Relaxed point defects in CaSiO3 (P-1)

Each is one defect in a periodic cell, named by the atoms that it adds and removes. Nearby atoms may have rearranged, and its site needn't be the most stable one. Unless it was free, the lattice is the bulk crystal's, which may come from another functional.

One Si vacancy (Ca18O54Si17), relaxed in r2SCAN:
89
Lattice="7.0823 -7.3191 0.0036 7.8154 1.8405 -7.6687 21.9581 9.1607 -7.6612" pbc="T T T"
O 29.864 7.38 -13.774
O 32.502 3.163 -13.58
O 31.498 5.482 -13.119
Ca 27.713 3.676 -12.993
Ca 27.679 7.295 -13.043
Si 31.181 3.889 -12.894
Si 24.103 7.101 -12.926
O 20.799 5.518 -11.678
O 27.836 1.906 -11.566
O 27.788 5.469 -11.606
O 23.875 0.397 -11.276
O 31.064 3.588 -11.338
O 24.007 3.743 -11.339
O 24.016 7.333 -11.349
Ca 16.994 5.716 -10.178
Si 20.58 1.621 -10.093
Si 20.618 5.747 -10.116
Si 27.697 1.623 -10.006
Si 27.703 5.717 -10.027
Ca 24.043 1.982 -9.863
Ca 24.09 5.528 -9.901
Ca 24.026 9.122 -9.93
O 20.259 0.024 -9.827
Ca 17.016 1.627 -9.794
O 20.302 7.329 -9.806
O 19.256 4.991 -9.557
O 19.293 -2.339 -9.403
O 19.238 2.357 -9.449
O 21.918 -1.898 -9.251
O 26.371 2.358 -9.34
O 26.387 4.984 -9.349
O 14.841 1.936 -9.174
O 21.87 5.35 -9.179
O 28.97 1.924 -9.053
O 21.836 1.975 -9.145
O 17.267 3.712 -8.632
Si 18.881 3.717 -8.553
O 17.358 -3.672 -8.375
Si 11.88 3.657 -8.446
Si 26.056 3.676 -8.371
O 24.441 3.724 -8.311
O 17.078 -0.023 -8.167
O 24.155 0.019 -8.218
O 24.112 7.227 -8.23
Ca 14.682 -0.009 -7.655
Ca 21.778 0.021 -7.717
Ca 15.13 3.704 -7.653
Ca 21.744 7.234 -7.724
Ca 22.154 3.664 -7.586
Ca 15.325 -3.745 -7.294
O 19.726 3.74 -7.187
O 12.766 3.678 -7.113
O 12.814 -3.675 -7.047
Si 10.825 -0.063 -6.888
O 19.558 0.005 -6.878
Si 25.035 0.012 -6.879
O 12.422 0.066 -6.897
O 19.562 7.315 -6.906
Si 17.948 -0.012 -6.809
O 15.013 -1.669 -6.114
O 8.007 1.517 -6.117
O 22.069 1.737 -6.143
O 14.974 1.752 -6.138
O 14.993 5.631 -6.149
O 10.356 1.295 -5.973
O 10.527 -1.352 -5.891
O 17.59 1.333 -5.899
O 17.599 6.023 -5.911
O 17.604 -1.306 -5.839
O 16.606 3.683 -5.593
Ca 12.851 -1.836 -5.369
Ca 19.904 -1.816 -5.361
Ca 12.763 1.899 -5.37
Ca 12.844 -5.489 -5.347
O 9.052 1.01 -5.32
Si 9.21 -2.093 -5.213
Si 16.272 2.101 -5.242
Si 16.254 -1.999 -5.1
O 16.449 -3.572 -4.96
O 12.836 -3.682 -3.992
O 5.844 0.013 -3.963
O 12.862 0.066 -3.981
O 9.113 -1.837 -3.639
Si 12.766 -3.407 -2.425
Si 5.724 -0.257 -2.401
Ca 9.149 -3.722 -2.249
O 5.419 -1.846 -2.114
O 4.41 0.501 -1.736
O 7.028 -3.789 -1.457
